Relaxed structures from a DFT study of these cases:
- bis(cyclopentadienyl)dimethylhafnium adsorbed on amorphous HfO2 with 6.7 OH per nm²
- the reaction O-H* + HfCp2Me2 → O-Hf(C5H5)Me2* + CpH (HfCp2Me2 = bis(cyclopentadienyl)dimethylhafnium) on amorphous HfO2 with 6.7 OH per nm²
- the reaction HfCp2Me2 → Hf(C5H5)2Me* + Me* (HfCp2Me2 = bis(cyclopentadienyl)dimethylhafnium) on amorphous HfO2 with 6.7 OH per nm²
- the reaction O-H* + HfCp2Me2 → O-Hf(C5H5)2Me* + CH4 (HfCp2Me2 = bis(cyclopentadienyl)dimethylhafnium) on amorphous HfO2 with 6.7 OH per nm²

They can include metastable forms and reference structures, such as a clean host or a free molecule. Learned potentials proposed many of the starting structures, and made any amorphous part.

A slab (C12H30Hf29O63), relaxed in r2SCAN+rVV10 with the first 49 atoms held:
134
Lattice="11.0452 0 0 -0.3012 10.8186 0 0 0 35" pbc="T T F"
H 3.936 6.808 6
O 4.146 7.474 6.655
H 0.503 1.544 7.021
H 2.618 3.776 7.006
O 1.034 0.885 7.479
O 1.971 3.436 7.627
H 6.892 8.544 7.691
O 1.544 9.102 7.87
O 9.528 8.735 8.066
Hf 3.057 7.979 8.209
H 4.377 10.627 8.22
O 2.018 6.307 8.3
O 4.565 9.685 8.312
O 6.901 8.256 8.61
Hf -0.088 9.996 8.558
O 10.165 4.413 8.75
Hf 2.333 1.742 8.914
O 4.261 1.958 8.916
Hf 1.026 4.792 8.981
H 6.879 6.044 8.958
O 9.872 0.572 9.287
O 6.962 5.309 9.578
O 7.57 2.533 9.751
Hf 8.725 8.243 9.782
O 1.72 0.124 9.932
Hf 5.617 9.168 10.042
O 1.548 3.061 10.13
Hf 8.717 4.309 10.109
O 3.958 7.954 10.117
Hf 5.618 2.347 10.356
O 9.403 6.454 10.39
O 10.53 9.066 10.431
O 5.564 0.263 10.567
Hf 8.797 1.012 10.78
O 7.66 9.826 10.836
O 0.983 5.385 10.872
O 5.046 4.194 10.951
O 6.887 7.56 10.973
O 9.74 2.813 11.216
Hf 6.206 5.764 11.69
O 1.466 8.172 11.661
Hf 0.732 10.249 11.7
Hf -0.152 6.857 11.828
Hf 0.517 3.438 11.92
O 7.726 4.499 11.956
O 4.279 2.08 12.061
O 6.846 1.814 12.203
Hf 3.387 7.977 12.179
O 5.192 9.052 12.168
O 9.976 0.156 12.241
O 0.989 1.482 12.343
O 4.172 6.112 12.329
O 2.798 10.166 12.544
Hf 5.168 0.302 12.64
O 10.295 5.035 12.589
Hf 4.022 4.005 12.758
O 9.401 8.088 12.792
Hf 7.375 8.707 12.759
O 2.086 3.868 13.169
O 6.731 6.886 13.473
O 6.683 10.459 13.529
Hf 7.471 3.117 13.617
O 5.761 4.238 13.613
O 0.453 9.898 13.724
O 0.392 6.863 13.915
Hf 10.784 1.058 13.974
O 8.85 1.706 14.208
O -0.082 3.151 14.236
O 3.019 8.108 14.247
O 4.389 0.191 14.514
Hf 10.219 5.145 14.571
Hf 10.154 8.581 14.744
O 8.28 4.686 14.81
Hf 2.241 10.078 14.753
H 5.798 4.856 14.932
O 7.945 8.757 14.852
O 3.2 5.195 15.022
O 1.55 1.226 15.088
O 6.549 1.866 15.104
Hf 7.927 0.152 15.197
Hf 1.859 3.321 15.166
O 3.887 2.855 15.348
Hf 7.418 6.692 15.381
Hf 1.931 6.801 15.376
O 9.647 10.503 15.365
O 9.459 6.825 15.623
O 0.738 5.047 15.822
O 5.886 5.294 15.854
O 0.984 8.61 15.861
Hf 4.921 1.292 16.1
O 6.129 10.596 16.635
H 9.481 1.962 16.686
O 3.092 10.654 16.705
Hf 4.19 4.655 16.805
H 6.034 9.656 16.883
O 6.625 7.636 16.961
O 2.957 6.446 17.174
O 2.323 3.625 17.269
H 0.315 0.247 17.394
H 7.858 2.149 17.397
H 8.708 0.559 17.517
C 8.822 1.648 17.499
H 6.047 7.126 17.548
H 2.509 10.656 17.471
O 5.03 2.776 17.634
H 1.668 4.262 17.579
H 10.485 4.587 17.71
H 3.157 6.912 17.989
H 7.909 4.376 18.386
C 0.333 0.369 18.469
H 5.405 2.763 18.517
O 4.906 5.504 18.505
C 10.107 4.403 18.706
H 1.76 2.051 18.756
H 5.631 5.176 19.039
C 8.743 4.306 19.072
H 9.605 9.665 19.149
C 1.087 1.325 19.192
C 10.308 10.448 19.394
Hf 9.765 2.024 19.502
C 10.885 4.241 19.873
H 0.918 4.258 19.927
H 7.094 1.673 20.335
H 7.902 0.107 20.443
C 8.677 4.079 20.462
C 0.785 1.163 20.57
C 8.025 1.177 20.638
C 10.891 0.113 20.691
C 10.004 4.021 20.959
H 7.783 3.949 21.05
H 1.205 1.737 21.383
H 10.147 10.576 21.609
H 8.099 1.298 21.725
H 10.29 3.856 21.987

A slab (C12H30Hf29O63), relaxed in r2SCAN+rVV10 with the first 49 atoms held:
134
Lattice="11.0452 0 0 -0.3012 10.8186 0 0 0 35" pbc="T T F"
H 3.936 6.808 6
O 4.146 7.474 6.655
H 0.503 1.544 7.021
H 2.618 3.776 7.006
O 1.034 0.885 7.479
O 1.971 3.436 7.627
H 6.892 8.544 7.691
O 1.544 9.102 7.87
O 9.528 8.735 8.066
Hf 3.057 7.979 8.209
H 4.377 10.627 8.22
O 2.018 6.307 8.3
O 4.565 9.685 8.312
O 6.901 8.256 8.61
Hf -0.088 9.996 8.558
O 10.165 4.413 8.75
Hf 2.333 1.742 8.914
O 4.261 1.958 8.916
Hf 1.026 4.792 8.981
H 6.879 6.044 8.958
O 9.872 0.572 9.287
O 6.962 5.309 9.578
O 7.57 2.533 9.751
Hf 8.725 8.243 9.782
O 1.72 0.124 9.932
Hf 5.617 9.168 10.042
O 1.548 3.061 10.13
Hf 8.717 4.309 10.109
O 3.958 7.954 10.117
Hf 5.618 2.347 10.356
O 9.403 6.454 10.39
O 10.53 9.066 10.431
O 5.564 0.263 10.567
Hf 8.797 1.012 10.78
O 7.66 9.826 10.836
O 0.983 5.385 10.872
O 5.046 4.194 10.951
O 6.887 7.56 10.973
O 9.74 2.813 11.216
Hf 6.206 5.764 11.69
O 1.466 8.172 11.661
Hf 0.732 10.249 11.7
Hf -0.152 6.857 11.828
Hf 0.517 3.438 11.92
O 7.726 4.499 11.956
O 4.279 2.08 12.061
O 6.846 1.814 12.203
Hf 3.387 7.977 12.179
O 5.192 9.052 12.168
O 9.96 0.171 12.263
O 0.99 1.487 12.345
O 4.178 6.119 12.341
O 2.789 10.185 12.549
Hf 5.153 0.297 12.632
O 10.293 5.043 12.592
Hf 7.386 8.695 12.744
Hf 4.039 3.973 12.806
O 9.411 8.098 12.796
O 2.078 3.959 13.148
O 6.746 6.893 13.472
O 6.699 10.463 13.476
Hf 7.49 3.142 13.592
O 5.806 4.29 13.598
O 0.446 9.915 13.734
O 0.39 6.877 13.924
Hf 10.784 1.068 13.988
O -0.068 3.162 14.214
O 3.002 8.119 14.247
O 8.861 1.739 14.28
O 4.457 0.09 14.533
Hf 10.236 5.161 14.575
O 8.299 4.707 14.801
Hf 10.154 8.61 14.758
O 7.945 8.774 14.84
Hf 2.249 10.083 14.766
H 5.811 4.881 14.915
O 3.891 2.835 15.002
Hf 7.894 0.139 15.134
O 1.55 1.241 15.078
O 6.55 1.881 15.054
Hf 1.87 3.343 15.121
O 3.22 5.249 15.063
Hf 7.436 6.703 15.385
Hf 1.915 6.815 15.387
O 9.619 10.536 15.409
O 9.478 6.847 15.632
O 0.756 5.034 15.825
O 5.896 5.326 15.838
O 0.988 8.64 15.867
Hf 4.876 1.407 16.003
H 9.024 2.623 16.726
O 3.089 10.769 16.701
O 6.223 10.767 16.705
Hf 4.209 4.795 16.837
O 6.69 7.639 16.982
H 6.088 9.849 17.001
O 2.51 3.488 17.165
O 2.925 6.513 17.205
H 0.671 1.294 17.254
H 2.777 0.046 17.439
O 5.117 2.921 17.492
H 9.41 5.122 17.627
H 6.113 7.144 17.586
C 8.692 3.01 17.681
H 1.832 3.856 17.751
H 5.978 2.986 17.93
H 3.035 6.975 18.04
C 8.872 4.336 18.136
C 0.485 1.125 18.307
H 9.365 10.737 18.266
H 0.62 5.034 18.499
O 4.957 5.664 18.493
H 7.634 1.275 18.616
C 7.953 2.305 18.673
C 10.452 0.383 18.842
H 5.672 5.236 18.974
H 2.23 2.092 19.298
C 1.317 1.523 19.386
C 8.267 4.451 19.406
C 0.528 4.53 19.469
Hf 10.188 2.768 19.653
C 7.692 3.203 19.738
H 1.532 4.388 19.882
H 8.28 5.331 20.032
H 0.03 5.273 20.11
C 10.594 0.353 20.245
C 0.734 1.052 20.581
H 7.177 2.963 20.655
H 9.615 10.702 20.943
H 1.112 1.207 21.579
C 9.847 3.023 21.853
H 9.285 3.931 22.089
H 9.329 2.187 22.335
H 10.824 3.106 22.342

A slab (C12H30Hf29O63), relaxed in r2SCAN+rVV10 with the first 49 atoms held:
134
Lattice="11.0452 0 0 -0.3012 10.8186 0 0 0 35" pbc="T T F"
H 3.936 6.808 6
O 4.146 7.474 6.655
H 0.503 1.544 7.021
H 2.618 3.776 7.006
O 1.034 0.885 7.479
O 1.971 3.436 7.627
H 6.892 8.544 7.691
O 1.544 9.102 7.87
O 9.528 8.735 8.066
Hf 3.057 7.979 8.209
H 4.377 10.627 8.22
O 2.018 6.307 8.3
O 4.565 9.685 8.312
O 6.901 8.256 8.61
Hf -0.088 9.996 8.558
O 10.165 4.413 8.75
Hf 2.333 1.742 8.914
O 4.261 1.958 8.916
Hf 1.026 4.792 8.981
H 6.879 6.044 8.958
O 9.872 0.572 9.287
O 6.962 5.309 9.578
O 7.57 2.533 9.751
Hf 8.725 8.243 9.782
O 1.72 0.124 9.932
Hf 5.617 9.168 10.042
O 1.548 3.061 10.13
Hf 8.717 4.309 10.109
O 3.958 7.954 10.117
Hf 5.618 2.347 10.356
O 9.403 6.454 10.39
O 10.53 9.066 10.431
O 5.564 0.263 10.567
Hf 8.797 1.012 10.78
O 7.66 9.826 10.836
O 0.983 5.385 10.872
O 5.046 4.194 10.951
O 6.887 7.56 10.973
O 9.74 2.813 11.216
Hf 6.206 5.764 11.69
O 1.466 8.172 11.661
Hf 0.732 10.249 11.7
Hf -0.152 6.857 11.828
Hf 0.517 3.438 11.92
O 7.726 4.499 11.956
O 4.279 2.08 12.061
O 6.846 1.814 12.203
Hf 3.387 7.977 12.179
O 5.192 9.052 12.168
O 9.962 0.167 12.261
O 0.989 1.486 12.345
O 4.176 6.116 12.338
O 2.791 10.183 12.549
Hf 5.154 0.298 12.632
O 10.296 5.041 12.593
Hf 7.387 8.695 12.744
Hf 4.036 3.982 12.797
O 9.411 8.096 12.796
O 2.08 3.935 13.153
O 6.743 6.893 13.472
O 6.696 10.461 13.478
Hf 7.489 3.138 13.597
O 5.799 4.278 13.598
O 0.447 9.913 13.733
O 0.391 6.876 13.924
Hf 10.787 1.066 13.985
O -0.07 3.159 14.223
O 3.006 8.116 14.246
O 8.862 1.733 14.267
O 4.45 0.109 14.531
Hf 10.235 5.161 14.576
O 8.295 4.709 14.792
Hf 10.157 8.607 14.758
O 7.947 8.773 14.839
Hf 2.25 10.086 14.766
H 5.813 4.876 14.911
O 3.214 5.24 15.047
Hf 7.899 0.136 15.134
O 1.554 1.237 15.077
O 6.558 1.875 15.067
O 3.897 2.847 15.08
Hf 1.867 3.341 15.134
Hf 7.435 6.7 15.384
Hf 1.919 6.813 15.387
O 9.624 10.536 15.41
O 9.476 6.846 15.631
O 0.753 5.038 15.828
O 5.898 5.319 15.834
O 0.989 8.637 15.867
Hf 4.891 1.388 16.026
H 9.31 2.577 16.669
O 3.096 10.75 16.703
O 6.228 10.741 16.703
Hf 4.208 4.76 16.82
O 6.679 7.638 16.976
H 6.099 9.818 16.989
H 0.596 1.111 17.245
O 2.481 3.502 17.183
O 2.937 6.494 17.196
H 2.792 0.005 17.45
O 5.12 2.895 17.522
C 8.929 2.973 17.601
H 9.724 5.056 17.62
H 6.104 7.137 17.577
H 1.812 3.89 17.765
H 5.969 2.974 17.979
H 3.076 6.952 18.029
C 9.124 4.286 18.083
C 0.497 0.986 18.315
H 7.75 1.267 18.444
C 8.101 2.285 18.531
O 4.956 5.63 18.479
H 9.393 10.577 18.49
H 0.768 5.044 18.799
C 10.518 0.261 18.974
H 5.665 5.209 18.973
H 2.295 2.027 19.115
C 1.407 1.444 19.303
C 8.433 4.413 19.307
C 7.795 3.183 19.584
Hf 10.277 2.667 19.669
C 0.645 4.42 19.692
H 8.432 5.288 19.941
H 1.636 4.223 20.11
C 10.778 0.295 20.36
H 0.127 5.079 20.407
H 7.214 2.952 20.464
C 0.927 1.028 20.563
H 9.867 10.672 21.133
H 1.378 1.247 21.518
C 9.726 2.797 21.84
H 9.253 3.755 22.078
H 9.041 2.012 22.176
H 10.627 2.71 22.457

A slab (C12H30Hf29O63), relaxed in r2SCAN+rVV10 with the first 49 atoms held:
134
Lattice="11.0452 0 0 -0.3012 10.8186 0 0 0 35" pbc="T T F"
H 3.936 6.808 6
O 4.146 7.474 6.655
H 0.503 1.544 7.021
H 2.618 3.776 7.006
O 1.034 0.885 7.479
O 1.971 3.436 7.627
H 6.892 8.544 7.691
O 1.544 9.102 7.87
O 9.528 8.735 8.066
Hf 3.057 7.979 8.209
H 4.377 10.627 8.22
O 2.018 6.307 8.3
O 4.565 9.685 8.312
O 6.901 8.256 8.61
Hf -0.088 9.996 8.558
O 10.165 4.413 8.75
Hf 2.333 1.742 8.914
O 4.261 1.958 8.916
Hf 1.026 4.792 8.981
H 6.879 6.044 8.958
O 9.872 0.572 9.287
O 6.962 5.309 9.578
O 7.57 2.533 9.751
Hf 8.725 8.243 9.782
O 1.72 0.124 9.932
Hf 5.617 9.168 10.042
O 1.548 3.061 10.13
Hf 8.717 4.309 10.109
O 3.958 7.954 10.117
Hf 5.618 2.347 10.356
O 9.403 6.454 10.39
O 10.53 9.066 10.431
O 5.564 0.263 10.567
Hf 8.797 1.012 10.78
O 7.66 9.826 10.836
O 0.983 5.385 10.872
O 5.046 4.194 10.951
O 6.887 7.56 10.973
O 9.74 2.813 11.216
Hf 6.206 5.764 11.69
O 1.466 8.172 11.661
Hf 0.732 10.249 11.7
Hf -0.152 6.857 11.828
Hf 0.517 3.438 11.92
O 7.726 4.499 11.956
O 4.279 2.08 12.061
O 6.846 1.814 12.203
Hf 3.387 7.977 12.179
O 5.192 9.052 12.168
O 9.962 0.169 12.261
O 0.989 1.486 12.344
O 4.176 6.117 12.337
O 2.79 10.184 12.548
Hf 5.154 0.298 12.632
O 10.295 5.041 12.592
Hf 7.386 8.695 12.744
Hf 4.037 3.98 12.801
O 9.41 8.097 12.796
O 2.079 3.941 13.151
O 6.744 6.892 13.471
O 6.698 10.462 13.477
Hf 7.49 3.139 13.595
O 5.801 4.281 13.598
O 0.447 9.913 13.733
O 0.39 6.876 13.924
Hf 10.786 1.066 13.986
O -0.07 3.16 14.219
O 3.004 8.118 14.247
O 8.862 1.734 14.271
O 4.452 0.102 14.531
Hf 10.235 5.161 14.575
O 8.296 4.71 14.793
Hf 10.156 8.608 14.758
O 7.946 8.773 14.839
Hf 2.25 10.084 14.766
H 5.813 4.877 14.912
Hf 7.898 0.137 15.135
O 1.552 1.238 15.078
O 6.556 1.876 15.063
O 3.895 2.843 15.058
Hf 1.868 3.341 15.13
O 3.216 5.243 15.05
Hf 7.435 6.702 15.383
Hf 1.918 6.813 15.388
O 9.622 10.536 15.41
O 9.476 6.846 15.631
O 0.753 5.037 15.828
O 5.898 5.321 15.835
O 0.988 8.637 15.868
Hf 4.888 1.393 16.02
H 9.224 2.583 16.686
O 6.224 10.747 16.702
O 3.093 10.755 16.702
Hf 4.21 4.77 16.824
O 6.679 7.64 16.975
H 6.093 9.825 16.989
H 0.591 1.154 17.237
O 2.487 3.501 17.178
O 2.935 6.5 17.198
H 2.786 0.019 17.446
O 5.115 2.901 17.514
C 8.854 2.974 17.625
H 9.624 5.068 17.624
H 6.103 7.141 17.577
H 1.815 3.889 17.756
H 5.958 2.974 17.984
H 3.065 6.96 18.031
C 9.043 4.291 18.099
C 0.48 1.019 18.305
H 9.378 10.604 18.445
H 7.712 1.257 18.492
O 4.957 5.64 18.481
C 8.051 2.279 18.571
H 0.718 5.039 18.718
C 10.497 0.284 18.944
H 5.673 5.223 18.969
H 2.269 2.053 19.136
C 1.378 1.469 19.309
C 8.373 4.413 19.335
C 7.752 3.176 19.626
C 0.598 4.45 19.635
Hf 10.243 2.687 19.665
H 8.373 5.289 19.968
H 1.59 4.274 20.062
C 10.74 0.305 20.333
H 0.077 5.134 20.323
H 7.188 2.941 20.516
C 0.885 1.038 20.558
H 9.822 10.672 21.095
H 1.327 1.244 21.52
C 9.743 2.837 21.846
H 9.248 3.783 22.087
H 9.095 2.035 22.216
H 10.666 2.786 22.434

A slab (C12H30Hf29O63), relaxed in r2SCAN+rVV10 with the first 49 atoms held:
134
Lattice="11.0452 0 0 -0.3012 10.8186 0 0 0 35" pbc="T T F"
H 3.936 6.808 6
O 4.146 7.474 6.655
H 0.503 1.544 7.021
H 2.618 3.776 7.006
O 1.034 0.885 7.479
O 1.971 3.436 7.627
H 6.892 8.544 7.691
O 1.544 9.102 7.87
O 9.528 8.735 8.066
Hf 3.057 7.979 8.209
H 4.377 10.627 8.22
O 2.018 6.307 8.3
O 4.565 9.685 8.312
O 6.901 8.256 8.61
Hf -0.088 9.996 8.558
O 10.165 4.413 8.75
Hf 2.333 1.742 8.914
O 4.261 1.958 8.916
Hf 1.026 4.792 8.981
H 6.879 6.044 8.958
O 9.872 0.572 9.287
O 6.962 5.309 9.578
O 7.57 2.533 9.751
Hf 8.725 8.243 9.782
O 1.72 0.124 9.932
Hf 5.617 9.168 10.042
O 1.548 3.061 10.13
Hf 8.717 4.309 10.109
O 3.958 7.954 10.117
Hf 5.618 2.347 10.356
O 9.403 6.454 10.39
O 10.53 9.066 10.431
O 5.564 0.263 10.567
Hf 8.797 1.012 10.78
O 7.66 9.826 10.836
O 0.983 5.385 10.872
O 5.046 4.194 10.951
O 6.887 7.56 10.973
O 9.74 2.813 11.216
Hf 6.206 5.764 11.69
O 1.466 8.172 11.661
Hf 0.732 10.249 11.7
Hf -0.152 6.857 11.828
Hf 0.517 3.438 11.92
O 7.726 4.499 11.956
O 4.279 2.08 12.061
O 6.846 1.814 12.203
Hf 3.387 7.977 12.179
O 5.192 9.052 12.168
O 9.972 0.159 12.248
O 0.985 1.482 12.34
O 4.173 6.113 12.329
O 2.798 10.172 12.545
Hf 5.163 0.3 12.636
O 10.296 5.037 12.593
Hf 4.025 4.003 12.764
O 9.403 8.088 12.792
Hf 7.377 8.704 12.754
O 2.086 3.875 13.163
O 6.733 6.887 13.47
O 6.688 10.461 13.513
Hf 7.476 3.122 13.612
O 5.769 4.247 13.609
O 0.455 9.9 13.726
O 0.393 6.863 13.917
Hf 10.787 1.06 13.98
O 8.855 1.716 14.221
O -0.077 3.154 14.234
O 3.016 8.109 14.247
O 4.416 0.154 14.522
Hf 10.223 5.147 14.577
Hf 10.156 8.586 14.742
O 8.281 4.696 14.806
O 7.939 8.757 14.848
Hf 2.243 10.083 14.762
H 5.8 4.871 14.918
O 3.198 5.201 15.016
O 1.567 1.231 15.067
O 6.554 1.866 15.097
Hf 7.919 0.156 15.174
Hf 1.86 3.324 15.158
O 3.9 2.86 15.302
Hf 7.423 6.697 15.378
Hf 1.927 6.803 15.377
O 9.638 10.503 15.362
O 9.462 6.832 15.627
O 0.738 5.044 15.832
O 5.884 5.311 15.841
O 0.983 8.611 15.863
Hf 4.912 1.306 16.083
O 6.162 10.627 16.665
O 3.08 10.693 16.709
Hf 4.193 4.666 16.79
H 9.432 2.438 16.914
H 6.054 9.682 16.889
O 6.65 7.637 16.975
H 9.075 0.718 17.221
O 2.35 3.606 17.249
O 2.962 6.447 17.171
H 2.724 0.002 17.408
C 8.924 1.742 17.586
H 7.861 1.989 17.603
O 5.039 2.787 17.615
H 1.698 4.233 17.587
H 6.059 7.132 17.553
H 1.236 1.4 17.956
H 3.162 6.912 17.987
H 10.707 4.244 18.115
H 0.312 10.555 18.1
H 5.346 2.789 18.522
O 4.911 5.506 18.497
H 9.023 9.295 18.617
C 0.822 0.661 18.65
H 5.671 5.174 18.977
C 10.602 3.904 19.137
H 6.885 10.807 19.091
H 1.591 0.445 19.403
Hf 9.978 1.481 19.548
H 8.447 4.289 19.517
C 8.858 9.888 19.505
H 1.591 3.179 19.661
C 7.725 10.69 19.759
C 9.397 3.925 19.879
C 0.566 3.348 19.951
C 9.742 10.013 20.6
H 10.701 9.528 20.695
C 8.214 0.511 21.005
C -0.019 3.008 21.195
C 9.66 3.382 21.154
C 9.463 0.086 21.531
H 7.519 1.183 21.484
H 0.493 2.562 22.035
H 8.947 3.261 21.955
H 9.888 0.384 22.478

A slab (C12H30Hf29O63), relaxed in r2SCAN+rVV10 with the first 49 atoms held:
134
Lattice="11.0452 0 0 -0.3012 10.8186 0 0 0 35" pbc="T T F"
H 3.936 6.808 6
O 4.146 7.474 6.655
H 0.503 1.544 7.021
H 2.618 3.776 7.006
O 1.034 0.885 7.479
O 1.971 3.436 7.627
H 6.892 8.544 7.691
O 1.544 9.102 7.87
O 9.528 8.735 8.066
Hf 3.057 7.979 8.209
H 4.377 10.627 8.22
O 2.018 6.307 8.3
O 4.565 9.685 8.312
O 6.901 8.256 8.61
Hf -0.088 9.996 8.558
O 10.165 4.413 8.75
Hf 2.333 1.742 8.914
O 4.261 1.958 8.916
Hf 1.026 4.792 8.981
H 6.879 6.044 8.958
O 9.872 0.572 9.287
O 6.962 5.309 9.578
O 7.57 2.533 9.751
Hf 8.725 8.243 9.782
O 1.72 0.124 9.932
Hf 5.617 9.168 10.042
O 1.548 3.061 10.13
Hf 8.717 4.309 10.109
O 3.958 7.954 10.117
Hf 5.618 2.347 10.356
O 9.403 6.454 10.39
O 10.53 9.066 10.431
O 5.564 0.263 10.567
Hf 8.797 1.012 10.78
O 7.66 9.826 10.836
O 0.983 5.385 10.872
O 5.046 4.194 10.951
O 6.887 7.56 10.973
O 9.74 2.813 11.216
Hf 6.206 5.764 11.69
O 1.466 8.172 11.661
Hf 0.732 10.249 11.7
Hf -0.152 6.857 11.828
Hf 0.517 3.438 11.92
O 7.726 4.499 11.956
O 4.279 2.08 12.061
O 6.846 1.814 12.203
Hf 3.387 7.977 12.179
O 5.192 9.052 12.168
O 9.955 0.159 12.264
O 0.977 1.473 12.337
O 4.173 6.112 12.327
O 2.8 10.172 12.549
Hf 5.148 0.301 12.634
O 10.298 5.036 12.594
Hf 7.381 8.699 12.746
Hf 4.026 4.006 12.771
O 9.407 8.091 12.791
O 2.088 3.854 13.159
O 6.735 6.887 13.466
O 6.677 10.455 13.503
Hf 7.481 3.123 13.612
O 5.775 4.243 13.611
O 0.456 9.902 13.732
O 0.394 6.87 13.911
Hf 10.787 1.057 13.988
O -0.076 3.148 14.227
O 3.029 8.115 14.244
O 8.857 1.718 14.255
O 4.402 0.227 14.519
Hf 10.229 5.149 14.577
O 8.284 4.698 14.804
Hf 10.161 8.595 14.751
O 7.946 8.761 14.834
Hf 2.257 10.091 14.765
H 5.81 4.877 14.916
O 3.212 5.198 14.974
Hf 7.914 0.13 15.148
O 1.575 1.222 15.07
O 6.571 1.871 15.113
Hf 1.859 3.309 15.157
O 3.905 2.876 15.307
Hf 7.436 6.696 15.374
Hf 1.93 6.806 15.365
O 9.63 10.517 15.392
O 9.473 6.835 15.616
O 0.757 5.045 15.806
O 5.881 5.327 15.836
O 1.002 8.61 15.861
Hf 4.939 1.334 16.112
Hf 4.164 4.687 16.743
O 3.172 10.635 16.695
O 6.246 10.705 16.717
O 6.706 7.632 16.983
H 6.14 9.783 17.016
O 2.346 3.604 17.243
O 2.945 6.406 17.154
H 2.817 10.353 17.543
O 5.048 2.85 17.602
H 1.67 4.189 17.604
H 6.103 7.143 17.562
H 3.191 6.946 17.927
H 4.552 8.452 18.307
H 5.28 2.827 18.539
O 5.01 5.595 18.462
H 5.732 5.005 18.714
H 2.883 8.278 18.876
C 3.939 8.207 19.183
H 7.702 6.61 19.541
H 1.602 6.365 19.616
H 6.398 8.913 19.777
H 4.05 9.049 19.876
H 6.329 3.912 20.097
H 4.609 3.454 20.191
C 7.147 6.929 20.411
C 6.458 8.151 20.536
H 2.484 4.031 20.58
C 5.38 4.104 20.626
C 2.111 6.216 20.556
Hf 4.65 6.375 20.594
C 2.572 4.991 21.064
H 2.231 8.284 21.382
C 2.445 7.233 21.49
H 5.549 3.731 21.642
C 6.985 6.21 21.618
H 7.398 5.24 21.838
C 5.836 8.179 21.805
H 5.231 8.981 22.199
C 3.203 5.241 22.311
C 6.175 6.974 22.479
C 3.09 6.622 22.581
H 3.665 4.502 22.945
H 5.878 6.695 23.477
H 3.46 7.129 23.458

A slab (C11H26Hf29O63), relaxed in r2SCAN+rVV10 with the first 49 atoms held:
129
Lattice="11.0452 0 0 -0.3012 10.8186 0 0 0 35" pbc="T T F"
H 3.936 6.808 6
O 4.147 7.473 6.655
H 0.503 1.544 7.021
H 2.618 3.776 7.005
O 1.034 0.885 7.479
O 1.971 3.436 7.627
H 6.892 8.544 7.691
O 1.544 9.102 7.869
O 9.528 8.735 8.066
Hf 3.057 7.979 8.209
H 4.377 10.627 8.22
O 2.018 6.307 8.3
O 4.565 9.685 8.311
O 6.901 8.257 8.61
Hf -0.088 9.996 8.559
O 10.165 4.413 8.75
Hf 2.333 1.742 8.914
O 4.261 1.958 8.916
Hf 1.026 4.792 8.981
H 6.879 6.044 8.958
O 9.872 0.572 9.287
O 6.962 5.309 9.578
O 7.571 2.533 9.751
Hf 8.725 8.243 9.782
O 1.72 0.124 9.932
Hf 5.617 9.168 10.042
O 1.548 3.061 10.13
Hf 8.717 4.309 10.109
O 3.958 7.954 10.117
Hf 5.618 2.347 10.356
O 9.403 6.454 10.389
O 10.53 9.066 10.431
O 5.564 0.263 10.567
Hf 8.797 1.012 10.78
O 7.66 9.826 10.836
O 0.983 5.385 10.872
O 5.046 4.194 10.951
O 6.887 7.56 10.973
O 9.74 2.813 11.216
Hf 6.206 5.764 11.69
O 1.466 8.172 11.661
Hf 0.733 10.249 11.7
Hf -0.152 6.857 11.828
Hf 0.517 3.438 11.92
O 7.726 4.499 11.956
O 4.279 2.079 12.061
O 6.846 1.814 12.203
Hf 3.387 7.977 12.179
O 5.192 9.052 12.168
O 9.956 0.163 12.263
O 0.979 1.477 12.338
O 4.175 6.112 12.33
O 2.797 10.177 12.546
Hf 5.151 0.299 12.634
O 10.298 5.037 12.595
Hf 7.386 8.699 12.742
Hf 4.027 4.005 12.77
O 9.407 8.09 12.791
O 2.09 3.869 13.16
O 6.736 6.884 13.463
O 6.69 10.459 13.486
Hf 7.48 3.124 13.611
O 5.772 4.242 13.619
O 0.451 9.903 13.728
O 0.391 6.867 13.917
Hf 10.791 1.062 13.991
O -0.069 3.154 14.23
O 3.022 8.109 14.238
O 8.861 1.726 14.262
O 4.431 0.15 14.53
Hf 10.228 5.151 14.581
O 8.282 4.701 14.801
Hf 10.162 8.593 14.754
O 7.943 8.761 14.832
Hf 2.249 10.082 14.762
H 5.793 4.872 14.936
O 3.206 5.192 15.012
Hf 7.915 0.127 15.139
O 1.572 1.222 15.071
O 6.567 1.862 15.099
Hf 1.868 3.325 15.162
O 3.895 2.844 15.304
Hf 7.422 6.693 15.364
Hf 1.94 6.796 15.369
O 9.63 10.517 15.392
O 9.46 6.837 15.622
O 0.749 5.048 15.823
O 5.882 5.318 15.854
O 0.997 8.615 15.856
Hf 4.933 1.317 16.092
O 3.123 10.662 16.708
O 6.247 10.683 16.704
Hf 4.197 4.669 16.817
O 6.619 7.664 16.932
H 6.147 9.746 16.961
O 2.984 6.475 17.152
O 2.345 3.601 17.256
H 6.032 7.141 17.494
H 2.544 10.671 17.475
O 5.044 2.788 17.605
H 1.667 4.197 17.596
H 3.06 6.926 17.999
H 5.572 2.948 18.39
O 4.931 5.359 18.549
H 7.722 6.226 19.125
H 6.247 8.427 19.371
H 3.093 3.24 19.555
H 3.562 8.164 19.715
H 2.312 6.909 19.859
C 7.24 6.56 20.031
C 6.452 7.719 20.158
C 3.238 7.296 20.303
Hf 4.878 5.732 20.443
C 3.474 3.601 20.499
H 5.466 2.598 20.653
C 4.737 3.287 21.058
H 1.867 4.958 21.213
C 7.231 5.884 21.274
H 2.946 7.69 21.283
C 2.837 4.511 21.363
H 7.748 4.963 21.499
C 5.976 7.782 21.492
H 5.341 8.552 21.9
C 6.47 6.662 22.186
C 4.856 3.975 22.289
C 3.691 4.746 22.471
H 5.701 3.93 22.957
H 6.279 6.422 23.22
H 3.486 5.406 23.301
